Relaxed structures: Fm-3m NaCl(100) on I-42d CuInSe2(101)

7 cells of NaCl(100) on 3 of CuInSe2(101), with [001] along [010]; the film is strained by +4.2% and +0.2% in the plane and −0.6% along its normal. The learned potential PET-MAD placed the film on the substrate, for up to three pairs of terminations. DFT then relaxed up to 6 Å on each side of the interface, with the rest of the substrate held and the rest of the film rigid, and the same atoms of each slab alone.

The interface (49 Cl, 30 Cu, 30 In, 49 Na and 60 Se atoms), relaxed in r2SCAN+rVV10:
218
Lattice="5.7861 0 0 -2.893 19.4621 0 0 0 57.6" pbc="T T F"
Se 1.385 5.8 6.701
Se -1.508 12.288 6.701
Se 1.385 18.775 6.701
Se 4.601 3.359 7.869
Se 1.708 9.846 7.869
Se -1.185 16.334 7.869
In 3.33 1.174 8.077
In 0.437 7.661 8.077
In 3.33 14.148 8.077
In 2.916 5.156 8.644
In 0.023 11.643 8.644
In 2.916 18.131 8.644
Se 1.321 0.78 9.605
Se 4.214 7.267 9.605
Se 1.321 13.754 9.605
Cu -0.144 2.715 9.926
Cu 2.749 9.202 9.926
Cu -0.144 15.69 9.926
Se 1.292 4.567 10.639
Se -1.601 11.055 10.639
Se 1.292 17.542 10.639
Cu 2.911 0.029 11.268
Cu 0.018 6.517 11.268
Cu 2.911 13.004 11.268
Se 4.328 1.921 11.796
Se 1.434 8.408 11.796
Se -1.458 14.896 11.796
In 2.893 3.944 12.59
In 0 10.431 12.59
In 2.893 16.919 12.59
Se 4.514 5.888 13.238
Se 1.621 12.376 13.238
Se -1.272 18.863 13.238
In 0 1.345 13.885
In 2.893 7.833 13.885
In 0 14.32 13.885
Se 1.446 3.367 14.689
Se -1.446 9.855 14.689
Se 1.446 16.342 14.689
Cu 0 5.234 15.18
Cu 2.893 11.721 15.18
Cu 0 18.209 15.18
Se 4.165 0.691 15.827
Se 1.272 7.178 15.827
Se -1.621 13.666 15.827
Cu 2.893 2.635 16.474
Cu 0 9.123 16.474
Cu 2.893 15.61 16.474
Se 4.34 4.502 16.965
Se 1.446 10.989 16.965
Se -1.446 17.476 16.965
In 0 0.037 17.769
In 2.893 6.524 17.769
In 0 13.011 17.769
Se 1.621 1.981 18.416
Se 4.514 8.469 18.416
Se 1.621 14.956 18.416
In 0 3.925 19.064
In 2.893 10.413 19.064
In 0 16.9 19.064
Se 1.446 5.948 19.867
Se -1.446 12.435 19.867
Se 1.446 18.922 19.867
Cu 2.893 1.327 20.358
Cu 0 7.814 20.358
Cu 2.893 14.302 20.358
Se 4.165 3.271 21.006
Se 1.272 9.759 21.006
Se -1.621 16.246 21.006
Cu 2.893 5.216 21.653
Cu 0 11.703 21.653
Cu 2.893 18.19 21.653
Se 1.446 0.595 22.144
Se 4.34 7.082 22.144
Se 1.446 13.569 22.144
In 0 2.617 22.948
In 2.893 9.104 22.948
In 0 15.592 22.948
Se 1.621 4.561 23.595
Se -1.272 11.049 23.595
Se 1.621 17.536 23.595
In 2.893 0.018 24.243
In 0 6.506 24.243
In 2.893 12.993 24.243
Se 4.34 2.041 25.046
Se 1.446 8.528 25.046
Se -1.446 15.015 25.046
Cu 2.893 3.907 25.537
Cu 0 10.395 25.537
Cu 2.893 16.882 25.537
Se 4.165 5.851 26.185
Se 1.272 12.339 26.185
Se -1.621 18.826 26.185
Cu -0.002 1.311 26.837
Cu 2.9 7.79 26.81
Cu 0.036 14.303 26.798
Se 1.452 3.167 27.331
Se 4.322 9.666 27.295
Se 1.446 16.178 27.319
In -0.036 5.137 28.139
In 2.884 11.671 28.123
In -0.018 18.174 28.149
Se 1.544 7.16 28.695
Se -1.313 13.673 28.689
Se 4.446 0.697 28.756
In -0.067 9.09 29.426
In 2.849 15.61 29.438
In 2.774 2.593 29.532
Se 4.229 4.694 30.233
Se 1.321 11.207 30.191
Cu 0.332 0.263 30.315
Cu 3.22 6.886 30.272
Cu 0.313 13.519 30.313
Se -1.439 17.607 30.296
Cu 2.887 9.764 30.946
Se 4.498 8.337 31.55
Se 1.386 1.908 31.556
Se 1.731 14.8 31.575
Cu -0.034 16.273 31.572
Cu 0.029 3.779 31.681
Cl 0.012 4.877 33.835
Cl -0.27 16.19 34.096
Na 2.893 4.937 34.241
Na 2.718 16.038 34.237
Cl 2.784 18.819 34.216
Na -0.093 18.995 34.23
Na -0.058 7.784 34.271
Cl 0.003 10.541 34.3
Na 2.883 10.478 34.329
Na -0.032 13.275 34.294
Na 0.073 2.081 34.361
Cl 2.749 7.661 34.387
Cl 2.897 13.23 34.414
Cl 3.055 2.247 34.504
Na -0.032 4.94 37.04
Cl -0.073 7.689 37.044
Na -0.038 10.521 37.034
Na -0.11 16.091 37.025
Cl 2.787 16.081 37.033
Cl -0.071 18.842 37.045
Na 2.821 18.846 37.003
Cl 0.018 2.188 37.093
Na 2.897 2.17 37.132
Cl 2.859 4.957 37.053
Na 2.825 7.729 37.081
Cl 2.854 10.492 37.1
Cl -0.045 13.333 37.069
Na 2.846 13.283 37.085
Na -0.051 2.168 39.832
Cl 2.842 2.168 39.832
Cl -0.051 4.949 39.832
Na 2.842 4.949 39.832
Na -0.051 7.729 39.832
Cl 2.842 7.729 39.832
Cl -0.051 10.509 39.832
Na 2.842 10.509 39.832
Na -0.051 13.29 39.832
Cl 2.842 13.29 39.832
Cl -0.051 16.07 39.832
Na 2.842 16.07 39.832
Na -0.051 18.85 39.832
Cl 2.842 18.85 39.832
Cl -0.051 2.168 42.59
Na 2.842 2.168 42.59
Na -0.051 4.949 42.59
Cl 2.842 4.949 42.59
Cl -0.051 7.729 42.59
Na 2.842 7.729 42.59
Na -0.051 10.509 42.59
Cl 2.842 10.509 42.59
Cl -0.051 13.29 42.59
Na 2.842 13.29 42.59
Na -0.051 16.07 42.59
Cl 2.842 16.07 42.59
Cl -0.051 18.85 42.59
Na 2.842 18.85 42.59
Na -0.051 2.168 45.348
Cl 2.842 2.168 45.348
Cl -0.051 4.949 45.348
Na 2.842 4.949 45.348
Na -0.051 7.729 45.348
Cl 2.842 7.729 45.348
Cl -0.051 10.509 45.348
Na 2.842 10.509 45.348
Na -0.051 13.29 45.348
Cl 2.842 13.29 45.348
Cl -0.051 16.07 45.348
Na 2.842 16.07 45.348
Na -0.051 18.85 45.348
Cl 2.842 18.85 45.348
Cl -0.051 2.169 48.096
Na 2.857 2.175 48.126
Cl 2.842 4.949 48.096
Na -0.036 4.955 48.126
Cl -0.051 7.73 48.096
Na 2.857 7.736 48.126
Na -0.036 10.516 48.126
Cl 2.842 10.51 48.096
Cl -0.051 13.29 48.096
Na 2.857 13.296 48.126
Na -0.036 16.077 48.126
Cl 2.842 16.07 48.096
Cl -0.051 18.851 48.096
Na 2.857 18.857 48.126
Na -0.045 2.17 50.814
Na 2.848 4.951 50.814
Na -0.045 7.731 50.814
Na 2.848 10.511 50.814
Na -0.045 13.291 50.814
Na 2.848 16.072 50.814
Na -0.045 18.852 50.814
Cl 2.847 2.168 50.916
Cl -0.046 4.949 50.916
Cl 2.847 7.729 50.916
Cl -0.046 10.509 50.916
Cl 2.847 13.29 50.916
Cl -0.046 16.07 50.916
Cl 2.847 18.85 50.916

The strained slab of Fm-3m NaCl(100) alone (49 Cl and 49 Na atoms), relaxed in r2SCAN+rVV10:
98
Lattice="5.7861 0 0 -2.893 19.4621 0 0 0 30.24" pbc="T T F"
Cl 2.848 2.178 6.793
Cl -0.044 4.957 6.798
Cl 2.847 7.741 6.799
Cl -0.048 10.521 6.795
Cl 2.846 13.298 6.8
Cl -0.048 16.076 6.795
Cl 2.847 18.855 6.797
Na -0.043 2.176 6.897
Na 2.848 4.957 6.902
Na -0.044 7.74 6.899
Na 2.848 10.521 6.9
Na -0.046 13.299 6.899
Na 2.85 16.077 6.898
Na -0.046 18.854 6.896
Cl -0.05 2.179 9.613
Na 2.842 2.18 9.57
Na -0.059 4.959 9.58
Cl 2.85 4.96 9.613
Cl -0.052 7.741 9.614
Na 2.845 7.746 9.582
Na -0.046 10.523 9.577
Cl 2.842 10.522 9.616
Cl -0.048 13.3 9.615
Na 2.849 13.302 9.581
Na -0.05 16.083 9.579
Cl 2.843 16.081 9.616
Cl -0.051 18.861 9.611
Na 2.842 18.863 9.579
Na -0.053 2.178 12.363
Cl 2.84 2.178 12.363
Cl -0.053 4.958 12.363
Na 2.84 4.958 12.363
Na -0.053 7.739 12.363
Cl 2.84 7.739 12.363
Cl -0.053 10.519 12.363
Na 2.84 10.519 12.363
Na -0.053 13.299 12.363
Cl 2.84 13.299 12.363
Cl -0.053 16.079 12.363
Na 2.84 16.079 12.363
Na -0.053 18.86 12.363
Cl 2.84 18.86 12.363
Cl -0.053 2.178 15.121
Na 2.84 2.178 15.121
Na -0.053 4.958 15.121
Cl 2.84 4.958 15.121
Cl -0.053 7.739 15.121
Na 2.84 7.739 15.121
Na -0.053 10.519 15.121
Cl 2.84 10.519 15.121
Cl -0.053 13.299 15.121
Na 2.84 13.299 15.121
Na -0.053 16.079 15.121
Cl 2.84 16.079 15.121
Cl -0.053 18.86 15.121
Na 2.84 18.86 15.121
Na -0.053 2.178 17.879
Cl 2.84 2.178 17.879
Cl -0.053 4.958 17.879
Na 2.84 4.958 17.879
Na -0.053 7.739 17.879
Cl 2.84 7.739 17.879
Cl -0.053 10.519 17.879
Na 2.84 10.519 17.879
Na -0.053 13.299 17.879
Cl 2.84 13.299 17.879
Cl -0.053 16.079 17.879
Na 2.84 16.079 17.879
Na -0.053 18.86 17.879
Cl 2.84 18.86 17.879
Cl -0.052 2.179 20.627
Cl 2.841 4.959 20.627
Cl -0.052 7.739 20.627
Cl 2.841 10.52 20.627
Cl -0.052 13.3 20.627
Cl 2.841 16.08 20.627
Cl -0.052 18.86 20.627
Na 2.855 2.185 20.657
Na -0.038 4.965 20.657
Na 2.855 7.745 20.657
Na -0.038 10.526 20.657
Na 2.855 13.306 20.657
Na -0.038 16.086 20.657
Na 2.855 18.867 20.657
Na -0.046 2.18 23.345
Na 2.847 4.96 23.345
Na -0.046 7.74 23.345
Na 2.847 10.521 23.345
Na -0.046 13.301 23.345
Na 2.847 16.081 23.345
Na -0.046 18.862 23.345
Cl 2.845 2.178 23.447
Cl -0.048 4.958 23.447
Cl 2.845 7.739 23.447
Cl -0.048 10.519 23.447
Cl 2.845 13.299 23.447
Cl -0.048 16.079 23.447
Cl 2.845 18.86 23.447

The interface (49 Cl, 30 Cu, 30 In, 49 Na and 60 Se atoms), relaxed in r2SCAN+rVV10:
218
Lattice="5.7861 0 0 -2.893 19.4621 0 0 0 57.6" pbc="T T F"
Se 1.609 2.059 6.63
Se 4.502 8.546 6.63
Se 1.609 15.033 6.63
Cu 0.001 0.679 7.404
Cu 2.894 7.167 7.404
Cu 0.001 13.654 7.404
Cu 0.295 3.376 7.999
Cu 3.188 9.863 7.999
Cu 0.295 16.351 7.999
Se 1.304 5.729 8.178
Se -1.589 12.217 8.178
Se 1.304 18.704 8.178
In 2.776 1.387 8.822
In -0.118 7.874 8.822
In 2.775 14.361 8.822
Se 4.431 3.284 9.637
Se 1.538 9.772 9.637
Se -1.355 16.259 9.637
In 2.871 5.309 10.226
In -0.022 11.796 10.226
In 2.871 18.284 10.226
Se 1.455 0.802 11.028
Se 4.348 7.289 11.028
Se 1.455 13.777 11.028
Cu 0 2.654 11.52
Cu 2.893 9.141 11.52
Cu 0 15.628 11.52
Se 1.272 4.598 12.168
Se -1.621 11.085 12.168
Se 1.272 17.573 12.168
Cu 2.893 0.055 12.815
Cu 0 6.542 12.815
Cu 2.893 13.03 12.815
Se 4.34 1.921 13.306
Se 1.446 8.409 13.306
Se -1.446 14.896 13.306
In 2.893 3.944 14.11
In 0 10.431 14.11
In 2.893 16.919 14.11
Se 4.514 5.888 14.757
Se 1.621 12.376 14.757
Se -1.272 18.863 14.757
In 0 1.345 15.405
In 2.893 7.833 15.405
In 0 14.32 15.405
Se 1.446 3.367 16.208
Se -1.446 9.855 16.208
Se 1.446 16.342 16.208
Cu 0 5.234 16.699
Cu 2.893 11.721 16.699
Cu 0 18.209 16.699
Se 4.165 0.691 17.347
Se 1.272 7.178 17.347
Se -1.621 13.666 17.347
Cu 2.893 2.635 17.994
Cu 0 9.123 17.994
Cu 2.893 15.61 17.994
Se 4.34 4.502 18.485
Se 1.446 10.989 18.485
Se -1.446 17.476 18.485
In 0 0.037 19.289
In 2.893 6.524 19.289
In 0 13.011 19.289
Se 1.621 1.981 19.936
Se 4.514 8.469 19.936
Se 1.621 14.956 19.936
In 0 3.925 20.583
In 2.893 10.413 20.583
In 0 16.9 20.583
Se 1.446 5.948 21.387
Se -1.446 12.435 21.387
Se 1.446 18.922 21.387
Cu 2.893 1.327 21.878
Cu 0 7.814 21.878
Cu 2.893 14.302 21.878
Se 4.165 3.271 22.526
Se 1.272 9.759 22.526
Se -1.621 16.246 22.526
Cu 2.893 5.216 23.173
Cu 0 11.703 23.173
Cu 2.893 18.19 23.173
Se 1.446 0.595 23.664
Se 4.34 7.082 23.664
Se 1.446 13.569 23.664
In 0 2.617 24.468
In 2.893 9.104 24.468
In 0 15.592 24.468
Se 1.621 4.561 25.115
Se -1.272 11.049 25.115
Se 1.621 17.536 25.115
In 2.893 0.018 25.762
In 0 6.506 25.762
In 2.893 12.993 25.762
Se 4.322 2.045 26.564
Se 1.439 8.526 26.571
Se -1.458 15.009 26.57
Cu 2.86 3.902 27.094
Cu 0.003 10.408 27.081
Cu 2.889 16.895 27.086
Se 4.143 5.868 27.687
Se 1.306 12.346 27.712
Se -1.616 18.844 27.687
Cu -0.118 1.24 28.399
Cu -0.117 14.19 28.41
Cu 2.733 7.709 28.457
Se 1.303 16.146 28.748
Se 1.346 3.145 28.816
Se 4.222 9.641 28.757
In -0.042 5.216 29.645
In 2.983 11.794 29.67
In 0.047 18.306 29.656
In 0.472 9.235 30.248
In 3.324 15.75 30.249
Se 4.567 0.658 30.438
Se 1.662 7.017 30.485
Se -1.141 13.601 30.495
In 2.991 2.659 30.757
Se -1.661 17.765 31.494
Se 1.379 11.179 31.555
Se 4.295 4.622 31.655
Cl 2.203 2.219 33.242
Na 5.347 2.567 34.066
Na 2.667 5.459 34.246
Na -0.454 18.985 34.233
Cl 2.608 8.121 34.347
Na -0.368 13.571 34.341
Cl 2.531 13.666 34.261
Cl -0.438 10.818 34.438
Na 2.527 10.872 34.365
Na 2.552 16.426 34.442
Cl 2.387 19.235 34.369
Na -0.275 8.09 34.484
Cl -0.305 16.295 34.491
Cl -0.12 5.34 34.563
Cl 5.403 2.51 37.023
Cl 2.61 5.229 37.089
Na 2.562 8.079 37.105
Na -0.377 10.858 37.148
Cl 2.512 10.857 37.147
Cl -0.368 13.617 37.149
Na 2.526 13.633 37.071
Cl -0.41 19.249 37.069
Na 2.486 19.195 37.088
Na 2.505 2.503 37.2
Na -0.305 5.297 37.188
Cl -0.334 8.07 37.198
Na -0.354 16.395 37.161
Cl 2.54 16.427 37.176
Na -0.361 2.508 39.902
Cl 2.532 2.508 39.902
Cl -0.361 5.288 39.902
Na 2.532 5.288 39.902
Na -0.361 8.069 39.902
Cl 2.532 8.069 39.902
Cl -0.361 10.849 39.902
Na 2.532 10.849 39.902
Na -0.361 13.629 39.902
Cl 2.532 13.629 39.902
Cl -0.361 16.41 39.902
Na 2.532 16.41 39.902
Na -0.361 19.19 39.902
Cl 2.532 19.19 39.902
Cl -0.361 2.508 42.66
Na 2.532 2.508 42.66
Na -0.361 5.288 42.66
Cl 2.532 5.288 42.66
Cl -0.361 8.069 42.66
Na 2.532 8.069 42.66
Na -0.361 10.849 42.66
Cl 2.532 10.849 42.66
Cl -0.361 13.629 42.66
Na 2.532 13.629 42.66
Na -0.361 16.41 42.66
Cl 2.532 16.41 42.66
Cl -0.361 19.19 42.66
Na 2.532 19.19 42.66
Na -0.361 2.508 45.418
Cl 2.532 2.508 45.418
Cl -0.361 5.288 45.418
Na 2.532 5.288 45.418
Na -0.361 8.069 45.418
Cl 2.532 8.069 45.418
Cl -0.361 10.849 45.418
Na 2.532 10.849 45.418
Na -0.361 13.629 45.418
Cl 2.532 13.629 45.418
Cl -0.361 16.41 45.418
Na 2.532 16.41 45.418
Na -0.361 19.19 45.418
Cl 2.532 19.19 45.418
Cl -0.361 2.509 48.166
Na 2.547 2.515 48.196
Na -0.346 5.295 48.196
Cl 2.532 5.289 48.166
Cl -0.361 8.069 48.166
Na 2.547 8.076 48.196
Cl 2.532 10.85 48.166
Na -0.346 10.856 48.196
Cl -0.361 13.63 48.166
Na 2.547 13.636 48.196
Na -0.346 16.417 48.196
Cl 2.532 16.41 48.166
Cl -0.361 19.191 48.166
Na 2.547 19.197 48.196
Na -0.355 2.51 50.884
Na 2.538 5.29 50.884
Na -0.355 8.071 50.884
Na 2.538 10.851 50.884
Na -0.355 13.631 50.884
Na 2.538 16.412 50.884
Na -0.355 19.192 50.884
Cl 2.537 2.508 50.986
Cl -0.356 5.289 50.986
Cl 2.537 8.069 50.986
Cl -0.356 10.849 50.986
Cl 2.537 13.629 50.986
Cl -0.356 16.41 50.986
Cl 2.537 19.19 50.986
